Relaxed structures from a DFT study of an O dangling bond (backed by one Si) near the interface of SiO2 on Si0.75Ge0.25(001) strained to Si

They can include metastable forms and reference structures, such as a clean host or a free molecule. Learned potentials proposed many of the starting structures, and made any amorphous part.

A periodic cell (Ge40H11O138Si226, net moment 1 μB), relaxed in HSE06:
415
Lattice="10.8886 10.8886 0 -10.8886 10.8886 0 0.5327 0.1803 30.2467" pbc="T T T"
O -8.06 8.196 0.182
O 2.825 8.196 0.179
O -2.57 2.718 0.305
O -2.551 13.595 0.28
Si 1.667 7.095 0.594
Si -6.942 9.322 0.64
Si 3.951 9.314 0.635
Si -6.48 15.004 0.604
Si 4.423 15.014 0.631
Si 1.672 17.989 0.608
Si 1.282 1.277 0.699
Si 1.291 12.156 0.712
Si -1.729 20.001 0.749
Si -3.425 7.374 0.79
Si -1.729 9.107 0.755
Si -3.629 12.447 0.769
Si 7.25 12.454 0.795
Si -3.422 18.265 0.78
Si -1.465 3.793 0.888
Si -1.437 14.667 0.851
Si 2.832 5.415 1.845
Si 2.837 16.31 1.858
Si -2.585 5.526 2.023
Si -5.299 8.206 1.958
Si 0.102 8.196 1.975
Si 5.592 8.199 1.955
Si -8.068 10.926 1.976
Si 2.829 10.916 1.98
Si -5.214 13.651 2.038
Si -2.565 16.408 1.987
Si 0.1 19.092 1.974
Si -2.582 10.848 2.106
Si 8.306 10.847 2.112
Si 5.675 13.657 2.07
Si 0.063 2.609 2.181
Si 0.069 13.496 2.181
Si 1.517 4.07 3.312
Si -6.679 6.783 3.268
Si 4.208 6.775 3.258
Si 1.477 9.544 3.345
Si -9.413 9.551 3.345
Si -6.676 12.294 3.316
Si 4.209 12.292 3.328
Si 1.52 14.958 3.316
Si -3.906 4.146 3.422
Si -1.184 6.811 3.39
Si 6.863 9.547 3.411
Si -4.023 9.552 3.412
Si -3.898 15.029 3.389
Si -1.183 17.696 3.378
Si -1.264 12.173 3.518
Si 9.624 12.174 3.522
Si -8.016 8.174 4.664
Si -2.586 8.189 4.723
Si 2.876 8.167 4.661
Si -8.008 13.647 4.714
Si 2.877 13.645 4.722
Ge -5.351 16.335 4.741
Si -2.586 19.072 4.717
Si -2.577 2.754 4.789
Ge 0.153 5.408 4.757
Ge 0.131 10.82 4.838
Ge -5.377 10.917 4.781
Ge 5.514 10.913 4.785
Si -2.578 13.644 4.777
Ge 0.152 16.298 4.754
Ge 5.528 16.343 4.761
Ge 0.13 21.709 4.841
Ge 1.54 6.828 6.133
Si -6.727 9.506 6.133
Si 4.162 9.502 6.133
Ge -3.943 17.723 6.145
Ge 1.538 17.718 6.132
Si -1.218 4.061 6.173
Ge -3.942 6.84 6.153
Si -1.272 9.482 6.191
Ge -9.366 12.282 6.151
Ge -3.957 12.296 6.174
Ge 1.519 12.28 6.154
Ge 6.931 12.293 6.179
Si -1.221 14.949 6.167
Si -6.692 14.968 6.151
Si 4.19 14.968 6.161
Si -1.273 20.367 6.188
Si -2.577 5.425 7.52
Si 2.876 5.442 7.543
Si -5.346 8.201 7.528
Si 0.117 8.153 7.529
Si 5.544 8.196 7.525
Si -8.037 10.87 7.53
Si -2.593 10.885 7.546
Si 2.851 10.868 7.53
Si 8.297 10.881 7.547
Si -5.339 13.648 7.547
Si -2.578 16.313 7.517
Si 2.871 16.333 7.548
Si 0.116 19.042 7.53
Si 0.127 2.727 7.556
Si 0.123 13.616 7.555
Si 5.549 13.647 7.55
Si 1.517 4.066 8.889
Si -1.238 6.793 8.875
Si 4.205 6.834 8.904
Si -3.969 9.534 8.891
Si 1.484 9.509 8.879
Si 6.92 9.53 8.89
Si -6.704 12.272 8.864
Si -1.254 12.263 8.911
Si 4.184 12.271 8.865
Si 9.637 12.261 8.91
Si -3.933 14.968 8.891
Si 1.513 14.955 8.89
Si 6.956 14.968 8.893
Si -1.239 17.681 8.874
Si 4.203 17.724 8.905
Si 1.483 20.398 8.879
Si -2.595 8.159 10.216
Si -2.594 19.047 10.217
Ge 0.119 5.407 10.263
Si 2.847 8.197 10.273
Ge -5.36 10.915 10.263
Ge 0.109 10.86 10.28
Ge 5.529 10.913 10.262
Si -8.007 13.624 10.266
Si -2.592 13.632 10.291
Si 2.881 13.625 10.266
Si 8.298 13.631 10.291
Ge -5.31 16.329 10.277
Ge 0.117 16.297 10.265
Ge 5.578 16.33 10.277
Si 2.846 19.087 10.275
Ge 0.11 21.748 10.281
Si -1.29 9.474 11.631
Si 9.599 9.474 11.633
Si -1.234 4.065 11.692
Ge -3.914 6.829 11.693
Ge 1.512 6.791 11.677
Si -6.727 9.57 11.671
Si 4.162 9.569 11.669
Ge -9.357 12.254 11.673
Ge -4 12.306 11.706
Ge 1.531 12.255 11.671
Ge 6.889 12.304 11.706
Si -6.667 14.957 11.677
Si -1.236 14.955 11.692
Si 4.222 14.958 11.677
Ge -3.914 17.717 11.692
Ge 1.51 17.681 11.678
Si 0.145 2.717 13.032
Si 0.043 8.111 13.003
Si -5.342 8.237 12.985
Si 5.548 8.237 12.983
Si -2.66 10.817 12.977
Si 8.23 10.817 12.979
Si 0.145 13.607 13.03
Si 0.044 19.002 13.007
Si -2.555 5.426 13.086
Si 2.916 5.424 13.059
Si -8.031 10.901 13.127
Si 2.857 10.901 13.123
Si -2.555 16.316 13.086
Si 2.916 16.314 13.059
Si -5.361 13.676 13.157
Si 5.529 13.677 13.157
Si -1.281 12.178 14.236
Si 9.608 12.178 14.24
Si 1.421 9.436 14.308
Si 1.42 20.326 14.316
Si 1.555 4.047 14.393
Si 4.262 6.885 14.36
Si -4.014 9.524 14.413
Si 6.876 9.522 14.415
Si 1.553 14.938 14.391
Si 4.26 17.775 14.362
Si -1.25 6.801 14.486
Si 4.175 12.309 14.548
Si -3.916 15.024 14.493
Si 6.976 15.022 14.495
Si -1.253 17.692 14.487
Si -6.714 12.308 14.551
Si 0.005 10.757 15.577
Si 10.895 10.762 15.586
Si 2.807 8.159 15.689
Si -2.516 13.536 15.678
Si 8.381 13.539 15.685
Si 2.808 19.05 15.697
Ge 0.199 5.404 15.788
Ge -5.116 5.752 15.831
Ge 5.773 5.752 15.83
Si -2.64 8.207 15.792
Si 8.247 8.206 15.797
Ge 0.199 16.296 15.787
Si 3.007 2.964 15.938
Ge -5.314 10.913 15.887
Ge 5.575 10.915 15.885
Si 3.009 13.857 15.935
O 1.055 0.897 16.307
O 1.055 11.777 16.306
Si -0.808 3.618 16.97
Si -0.819 14.508 16.956
Si 4.201 4.601 17.07
Si 1.806 6.572 17.101
Si -6.93 9.616 17.092
Si 3.958 9.613 17.083
Si -1.486 9.75 17.072
Si 9.402 9.751 17.08
Si -3.596 12.055 17.133
Si 7.293 12.055 17.132
Si 4.201 15.493 17.067
Si 1.803 17.462 17.106
O 2.313 2.625 17.432
Si 0.799 12.902 17.446
O 2.306 13.518 17.43
Si 0.806 2.007 17.469
Ge -3.96 7.182 17.51
Ge 6.929 7.176 17.519
O 3.021 5.607 17.612
O -2.523 10.909 17.611
O 8.357 10.904 17.615
O 3.016 16.492 17.62
H 3.019 10.547 17.758
H -7.87 10.55 17.766
H -1.271 4.02 18.306
O -5.857 14.873 18.312
H -1.271 14.897 18.302
O 5.018 14.874 18.323
O 1.087 7.224 18.397
O -0.903 8.961 18.378
O -4.085 12.915 18.419
O 6.796 12.919 18.418
O 1.085 18.101 18.41
O -0.909 19.839 18.381
Si -5.559 8.577 18.626
Si 5.322 8.573 18.622
O 0.293 1.224 18.773
O 0.302 12.135 18.774
O -3.349 4.485 19.133
Si -4.581 14.295 19.111
Si 6.315 14.306 19.096
O -3.348 15.362 19.142
O -1.304 6.434 19.178
Si -0.259 7.683 19.153
O -1.304 17.309 19.182
Si -0.266 18.566 19.16
Si -2.873 6.027 19.388
O 5.915 9.872 19.442
Si -2.875 16.902 19.402
O -4.957 9.862 19.453
O -6.143 7.545 19.762
O 4.736 7.548 19.754
Si 0.049 1.286 20.384
Si 0.033 12.151 20.367
O 0.16 8.175 20.625
O -5.067 13.994 20.59
O 5.832 14.017 20.588
O 0.15 19.05 20.635
O -1.552 12.094 20.736
O 9.335 12.08 20.723
O 0.683 2.643 20.883
Si 5.632 10.419 20.95
O 0.677 13.519 20.898
O -3.136 6.325 20.968
Si -5.252 10.432 20.954
O -10.188 10.79 20.95
O 0.708 10.802 20.965
O -6.242 11.687 20.994
O 4.654 11.7 21.003
O -3.12 17.195 20.983
O 3.236 2.988 21.211
O 3.259 13.877 21.247
Si -6.319 7.687 21.375
Si 4.536 7.681 21.37
O 7.042 10.884 21.549
Si -6.225 13.25 21.46
Si 4.716 13.248 21.461
Si 0.054 9.459 21.601
O -3.84 10.894 21.556
O 1.597 15.875 21.646
Si 0.047 20.354 21.597
O 1.592 4.952 21.651
O 3.028 7.259 21.71
O 3.05 18.166 21.73
O -5.947 9.212 21.775
O 4.897 9.222 21.756
O -1.526 9.729 21.841
Si -2.293 11.152 21.843
Si 8.597 11.151 21.831
Si 1.785 14.257 21.801
O 9.356 9.723 21.855
Si 1.769 3.301 21.955
O -5.35 6.694 22.188
O 5.554 6.734 22.174
Si -3.86 6.124 22.412
Si -3.872 17.012 22.42
Si 2.33 6.04 22.553
Si 2.334 16.984 22.565
O -3.907 4.57 22.872
O -3.933 15.463 22.885
O 0.786 9.175 22.996
O -5.648 13.39 22.969
O 5.223 13.429 22.986
O 0.785 20.054 22.99
O 3.539 5.316 23.338
O -2.15 11.84 23.286
O 8.712 11.85 23.271
O 1.522 13.726 23.298
O 1.635 2.842 23.41
O 3.475 16.158 23.359
O -3.165 6.975 23.597
O -3.158 17.859 23.604
O 1.373 6.718 23.669
O 1.344 17.603 23.669
Si -4.714 14.382 23.827
Si 6.21 14.398 23.831
H 1.96 14.139 24.046
Si 0.683 8.07 24.17
Si 0.67 18.979 24.179
O -0.855 7.762 24.481
O -0.858 18.661 24.506
Si -2.801 12.113 24.729
Si 8.103 12.115 24.727
O -3.676 13.463 24.665
O 7.212 13.465 24.676
Si 3.929 5.155 24.873
Si -2.285 7.234 24.931
O -5.584 15.199 24.91
O 5.331 15.242 24.897
Si 3.924 16.016 24.891
Si -2.295 18.129 24.941
O -3.696 10.821 25.172
O 7.2 10.832 25.178
O 4.192 6.632 25.492
O 1.351 8.665 25.499
O 1.377 19.54 25.499
O 2.744 15.115 25.554
O 4.065 17.463 25.574
O 2.746 4.444 25.675
O 9.333 12.346 25.741
O -1.566 12.351 25.747
O -2.154 5.837 25.752
O -2.141 16.73 25.762
O -2.92 8.384 25.893
O 7.958 8.385 25.905
O -5.435 8.83 25.966
O 5.451 8.896 26.016
H -8.047 10.631 26.105
H 2.849 10.607 26.118
Si -3.995 9.566 26.156
Si 6.907 9.589 26.176
O 0.772 2.706 26.408
O 0.769 13.585 26.403
Si 4.572 7.678 26.643
Si -6.339 7.67 26.662
Si 2.153 9.435 26.661
Si -8.734 9.462 26.657
Si 2.047 3.596 26.818
Si -0.711 2.254 26.852
Si -0.728 13.135 26.87
Si 2.044 14.465 26.852
O -1.532 3.617 27.216
Si -1.898 5.197 27.214
O -1.513 14.516 27.227
Si -1.901 16.096 27.227
O -7.637 8.413 27.281
O 3.244 8.376 27.265
O -7.727 13.52 27.5
O 3.139 13.526 27.574
O -3.961 10.183 27.664
O 6.971 10.215 27.682
O -5.533 15.043 27.659
O 5.325 15.047 27.667
O -5.49 6.84 27.779
O 5.408 6.848 27.777
O 1.108 9.954 27.795
O 1.639 15.665 27.844
O 1.096 20.847 27.785
O 1.62 4.686 27.941
O -0.678 6.027 27.914
O -0.684 16.928 27.935
O -5.5 12.348 27.997
O 5.379 12.347 28.005
O -3.263 5.391 28.061
O -0.533 12.075 28.092
O 10.345 12.081 28.085
O -3.257 16.287 28.076
Si -6.308 13.73 28.216
Si 4.584 13.727 28.257
Si 6.046 16.349 28.332
Si -4.845 16.353 28.327
Si -4.723 11.131 28.727
Si 6.172 11.135 28.739
Si 0.581 5.529 28.809
Si 0.142 10.771 28.793
Si 11.022 10.783 28.784
Si 0.592 16.428 28.798
O -0.961 9.754 29.428
O 9.925 9.76 29.424
O 1.391 6.743 29.517
O 1.401 17.621 29.529
H -3.167 7.298 29.607
O -5.768 10.211 29.563
O 5.124 10.202 29.555
H -3.171 18.204 29.596
O -3.65 11.821 29.716
O 7.215 11.841 29.743
O -6.496 14.045 29.806
O 4.411 14.04 29.841
O -0.029 4.547 29.928
O 0.028 15.373 29.876
O -5.106 16.265 29.937
O 5.793 16.26 29.943
H 2.373 2.399 29.976
H 2.384 13.277 29.989
O -9.938 11.249 30.099
O 0.954 11.247 30.107

A periodic cell (Ge40H11O138Si226, charge -1), relaxed in HSE06:
415
Lattice="10.8886 10.8886 0 -10.8886 10.8886 0 0.5327 0.1803 30.2467" pbc="T T T"
O -8.059 8.197 0.178
O 2.825 8.197 0.176
O -2.57 2.719 0.3
O -2.552 13.597 0.276
Si 1.668 7.096 0.597
Si -6.941 9.323 0.643
Si 3.951 9.314 0.637
Si -6.478 15.005 0.609
Si 4.425 15.014 0.636
Si 1.674 17.989 0.61
Si 1.285 1.279 0.702
Si 1.293 12.159 0.716
Si -3.423 7.377 0.791
Si -1.727 9.107 0.757
Si -3.628 12.448 0.77
Si 7.251 12.456 0.796
Si -3.42 18.268 0.781
Si -1.727 20.002 0.752
Si -1.465 3.793 0.887
Si -1.437 14.668 0.852
Si 2.832 5.416 1.845
Si 2.837 16.311 1.857
Si -2.582 5.527 2.02
Si -5.297 8.207 1.957
Si 0.104 8.195 1.975
Si 5.593 8.2 1.954
Si -8.067 10.926 1.975
Si 2.831 10.916 1.981
Si -5.212 13.652 2.039
Si -2.563 16.409 1.986
Si 0.102 19.092 1.974
Si -2.582 10.849 2.105
Si 8.306 10.848 2.11
Si 5.677 13.657 2.07
Si 0.061 2.609 2.18
Si 0.067 13.497 2.181
Si 1.518 4.07 3.312
Si -6.676 6.783 3.269
Si 4.21 6.776 3.259
Si 1.478 9.544 3.348
Si -9.412 9.551 3.347
Si -6.674 12.294 3.318
Si 4.21 12.291 3.33
Si 1.52 14.959 3.316
Si -3.904 4.147 3.423
Si -1.183 6.811 3.391
Si 6.864 9.548 3.412
Si -4.022 9.552 3.413
Si -3.896 15.03 3.391
Si -1.182 17.696 3.379
Si -1.263 12.173 3.519
Si 9.625 12.173 3.523
Si -8.014 8.173 4.662
Si -2.585 8.19 4.722
Si 2.877 8.167 4.66
Si -8.007 13.647 4.713
Si 2.878 13.646 4.721
Ge -5.349 16.336 4.74
Si -2.585 19.073 4.716
Si -2.574 2.754 4.787
Ge 0.154 5.407 4.756
Ge 0.132 10.82 4.838
Ge -5.375 10.916 4.781
Ge 5.516 10.913 4.785
Si -2.577 13.644 4.777
Ge 0.153 16.298 4.754
Ge 5.53 16.343 4.759
Ge 0.131 21.71 4.841
Ge 1.542 6.827 6.133
Si -6.725 9.505 6.134
Si 4.163 9.501 6.134
Ge -3.942 17.724 6.146
Ge 1.54 17.718 6.132
Si -1.217 4.06 6.173
Ge -3.941 6.841 6.153
Si -1.271 9.482 6.192
Ge -9.365 12.282 6.153
Ge -3.956 12.297 6.175
Ge 1.52 12.28 6.156
Ge 6.933 12.294 6.18
Si -1.22 14.948 6.168
Si -6.691 14.968 6.151
Si 4.191 14.969 6.161
Si -1.272 20.367 6.189
Si -2.575 5.425 7.519
Si 2.878 5.441 7.543
Si -5.345 8.2 7.529
Si 0.119 8.153 7.529
Si 5.545 8.196 7.526
Si -8.036 10.87 7.53
Si -2.591 10.885 7.546
Si 2.853 10.868 7.53
Si 8.298 10.881 7.547
Si -5.338 13.649 7.547
Si 5.55 13.648 7.549
Si -2.576 16.313 7.517
Si 2.872 16.332 7.547
Si 0.117 19.041 7.529
Si 0.128 2.727 7.557
Si 0.124 13.617 7.557
Si 1.52 4.066 8.89
Si -1.236 6.792 8.876
Si 4.206 6.833 8.905
Si -3.968 9.534 8.892
Si 1.484 9.508 8.88
Si 6.921 9.531 8.891
Si -6.701 12.272 8.864
Si -1.253 12.263 8.912
Si 4.187 12.271 8.864
Si 9.637 12.261 8.911
Si -3.932 14.968 8.892
Si 1.515 14.955 8.892
Si 6.957 14.968 8.893
Si -1.237 17.68 8.875
Si 4.204 17.724 8.906
Si 1.484 20.398 8.879
Si -2.593 8.158 10.217
Si -2.592 19.046 10.218
Ge 0.121 5.407 10.266
Si 2.848 8.196 10.276
Ge -5.359 10.915 10.265
Ge 0.111 10.859 10.282
Ge 5.53 10.913 10.264
Si -8.005 13.623 10.268
Si -2.592 13.633 10.294
Si 2.883 13.623 10.267
Si 8.298 13.631 10.293
Ge -5.308 16.329 10.28
Ge 0.118 16.297 10.268
Ge 5.58 16.33 10.279
Si 2.847 19.086 10.276
Ge 0.112 21.748 10.283
Si -1.288 9.473 11.632
Si 9.601 9.473 11.633
Si -1.232 4.064 11.692
Ge -3.913 6.828 11.694
Ge 1.514 6.79 11.68
Si -6.726 9.57 11.67
Si 4.164 9.569 11.669
Ge -9.355 12.253 11.673
Ge -3.999 12.305 11.708
Ge 1.533 12.254 11.671
Ge 6.89 12.303 11.707
Si -6.666 14.956 11.678
Si -1.234 14.955 11.693
Si 4.223 14.957 11.678
Ge -3.912 17.717 11.693
Ge 1.512 17.681 11.68
Si 0.146 2.715 13.034
Si 0.044 8.111 13.007
Si -5.342 8.236 12.987
Si 5.548 8.236 12.986
Si -2.659 10.816 12.979
Si 8.231 10.816 12.981
Si 0.146 13.605 13.032
Si 0.045 19.002 13.01
Si -2.553 5.425 13.089
Si 2.917 5.421 13.064
Si -8.03 10.899 13.129
Si 2.859 10.9 13.125
Si -2.555 16.315 13.09
Si 2.917 16.311 13.062
Si -5.361 13.675 13.161
Si 5.529 13.676 13.16
Si -1.278 12.176 14.236
Si 9.611 12.175 14.24
Si 1.424 9.435 14.31
Si 1.422 20.326 14.317
Si 1.554 4.043 14.393
Si 4.264 6.884 14.359
Si -4.013 9.524 14.412
Si 6.877 9.522 14.413
Si 1.553 14.935 14.391
Si 4.262 17.774 14.361
Si -1.248 6.8 14.486
Si 4.174 12.308 14.549
Si -3.916 15.023 14.493
Si 6.977 15.02 14.494
Si -1.252 17.692 14.487
Si -6.716 12.308 14.552
Si 0.008 10.756 15.579
Si 10.898 10.762 15.589
Si 2.808 8.155 15.691
Si -2.516 13.533 15.678
Si 8.382 13.536 15.686
Si 2.808 19.046 15.698
Ge 0.203 5.404 15.79
Ge -5.117 5.749 15.832
Ge 5.769 5.749 15.836
Si -2.634 8.212 15.793
Si 8.254 8.213 15.8
Ge 0.202 16.297 15.788
Si 3.008 2.965 15.942
Ge -5.312 10.914 15.889
Ge 5.578 10.916 15.886
Si 3.01 13.857 15.937
O 1.059 0.901 16.305
O 1.059 11.779 16.306
Si -0.809 3.619 16.966
Si -0.82 14.509 16.953
Si 4.201 4.599 17.068
Si 1.809 6.57 17.101
Si -6.927 9.614 17.089
Si 3.963 9.611 17.08
Si -1.482 9.753 17.071
Si 9.407 9.755 17.079
Si -3.594 12.054 17.132
Si 7.295 12.054 17.131
Si 4.201 15.492 17.065
Si 1.806 17.46 17.105
O 2.311 2.625 17.437
Si 0.798 12.904 17.443
O 2.305 13.519 17.434
Si 0.805 2.009 17.466
Ge -3.958 7.182 17.503
Ge 6.932 7.177 17.51
O 3.023 5.606 17.62
O -2.522 10.909 17.616
O 8.359 10.905 17.621
O 3.018 16.491 17.626
H -7.865 10.545 17.77
H 3.025 10.543 17.762
H -1.27 4.019 18.304
O -5.861 14.868 18.316
H -1.269 14.896 18.3
O 5.016 14.871 18.326
O 1.089 7.223 18.399
O -0.902 8.963 18.38
O -4.083 12.913 18.42
O 6.798 12.917 18.42
O 1.087 18.1 18.412
O -0.908 19.841 18.383
Si -5.555 8.574 18.62
Si 5.328 8.57 18.616
O 0.291 1.226 18.772
O 0.303 12.137 18.774
O -3.35 4.486 19.134
Si -0.258 7.683 19.149
Si -4.582 14.294 19.108
Si 6.315 14.305 19.092
O -3.35 15.362 19.144
O -1.304 6.434 19.179
O -1.304 17.307 19.182
Si -0.266 18.564 19.156
Si -2.875 6.03 19.382
O 5.918 9.869 19.443
Si -2.878 16.905 19.394
O -4.955 9.859 19.455
O -6.139 7.544 19.762
O 4.742 7.549 19.754
Si 0.049 1.285 20.381
Si 0.033 12.15 20.364
O 0.16 8.172 20.625
O -5.065 13.992 20.59
O 5.834 14.017 20.588
O 0.148 19.046 20.636
O -1.552 12.093 20.736
O 9.334 12.08 20.724
O 0.683 2.639 20.887
Si 5.632 10.419 20.947
O -10.191 10.788 20.948
O 0.675 13.516 20.903
O -3.137 6.326 20.965
Si -5.251 10.429 20.953
O 0.707 10.801 20.964
O -6.24 11.685 20.996
O 4.653 11.7 21.003
O -3.122 17.198 20.979
O -7.652 13.873 21.216
O 3.259 13.876 21.247
Si -6.317 7.686 21.372
Si 4.539 7.682 21.367
Si -6.222 13.248 21.459
Si 4.718 13.248 21.458
Si 0.054 9.456 21.598
O -3.84 10.891 21.559
O 7.04 10.886 21.552
O 1.596 15.873 21.648
Si 0.044 20.351 21.592
O 1.594 4.949 21.651
O 3.031 7.257 21.709
O 3.051 18.165 21.729
O -5.946 9.21 21.776
O 4.896 9.223 21.757
O -1.526 9.727 21.841
Si -2.292 11.15 21.841
Si 8.595 11.151 21.83
Si 1.786 14.255 21.801
O 9.353 9.722 21.852
Si 1.769 3.298 21.958
O -5.351 6.693 22.189
O 5.556 6.738 22.178
Si -3.859 6.124 22.408
Si -3.869 17.014 22.415
Si 2.333 6.039 22.55
Si 2.334 16.984 22.563
O -3.905 4.57 22.871
O -3.931 15.465 22.883
O 0.787 9.175 22.994
O -5.645 13.39 22.968
O 5.222 13.43 22.984
O 0.782 20.055 22.987
O 3.541 5.316 23.338
O -2.148 11.838 23.285
O 8.714 11.847 23.271
O 1.527 13.726 23.3
O 1.633 2.843 23.414
O 3.474 16.159 23.359
O -3.165 6.975 23.595
O -3.151 17.858 23.6
O 1.375 6.717 23.667
O 1.343 17.604 23.666
Si -4.711 14.383 23.824
Si 6.21 14.398 23.828
H 1.964 14.145 24.046
Si 0.684 8.069 24.167
Si 0.671 18.981 24.177
O -0.854 7.759 24.477
O -0.855 18.663 24.513
Si -2.799 12.114 24.727
Si 8.104 12.115 24.726
O -3.671 13.465 24.662
O 7.212 13.464 24.673
Si 3.931 5.154 24.872
Si -2.285 7.235 24.929
O -5.58 15.2 24.908
O 5.332 15.242 24.895
Si 3.925 16.017 24.891
Si -2.294 18.129 24.941
O -3.696 10.823 25.171
O 7.201 10.832 25.178
O 4.194 6.631 25.491
O 1.351 8.662 25.497
O 1.385 19.544 25.492
O 2.745 15.116 25.553
O 4.066 17.464 25.574
O 2.75 4.442 25.674
O 9.334 12.348 25.738
O -1.563 12.353 25.745
O -2.154 5.839 25.751
O -2.141 16.73 25.761
O -2.918 8.387 25.889
O 7.955 8.385 25.903
O -5.433 8.83 25.964
O 5.45 8.897 26.016
H -8.043 10.633 26.107
H 2.853 10.601 26.114
Si -3.993 9.568 26.156
Si 6.907 9.59 26.177
O 0.773 2.708 26.409
O 0.771 13.586 26.404
Si 4.573 7.677 26.644
Si -6.337 7.671 26.661
Si 2.153 9.433 26.66
Si -8.732 9.464 26.656
Si 2.048 3.598 26.82
Si -0.709 2.254 26.852
Si -0.726 13.135 26.87
Si 2.045 14.466 26.854
O -1.531 3.618 27.212
Si -1.897 5.198 27.214
O -1.512 14.516 27.224
Si -1.899 16.097 27.227
O -7.635 8.414 27.279
O 3.243 8.373 27.263
O -7.726 13.522 27.502
O 3.141 13.528 27.573
O -3.961 10.185 27.663
O 6.971 10.216 27.682
O -5.532 15.043 27.658
O 5.326 15.048 27.665
O -5.488 6.84 27.777
O 5.41 6.848 27.775
O 1.108 9.956 27.79
O 1.639 15.667 27.843
O 1.094 20.847 27.779
O 1.621 4.693 27.937
O -0.676 6.029 27.912
O -0.681 16.929 27.932
O -5.5 12.348 27.995
O 5.38 12.348 28.002
O -3.263 5.392 28.058
O -0.533 12.074 28.089
O 10.345 12.08 28.083
O -3.256 16.287 28.074
Si -6.306 13.731 28.219
Si 4.587 13.728 28.258
Si 6.047 16.349 28.334
Si -4.844 16.353 28.329
Si -4.723 11.132 28.729
Si 6.171 11.136 28.741
Si 0.582 5.53 28.811
Si 0.144 10.772 28.794
Si 11.024 10.783 28.784
Si 0.593 16.429 28.8
O -0.957 9.755 29.428
O 9.928 9.761 29.424
O 1.391 6.744 29.517
O 1.402 17.622 29.529
H -3.163 7.302 29.607
O -5.767 10.211 29.561
O 5.123 10.203 29.553
H -3.169 18.208 29.596
O -3.649 11.823 29.714
O 7.215 11.844 29.741
O -6.492 14.046 29.806
O 4.415 14.042 29.841
O -0.029 4.542 29.922
O 0.027 15.372 29.872
O -5.104 16.265 29.937
O 5.793 16.26 29.942
H 2.376 2.402 29.98
H 2.386 13.283 29.995
O -9.93 11.252 30.092
O 0.962 11.251 30.1
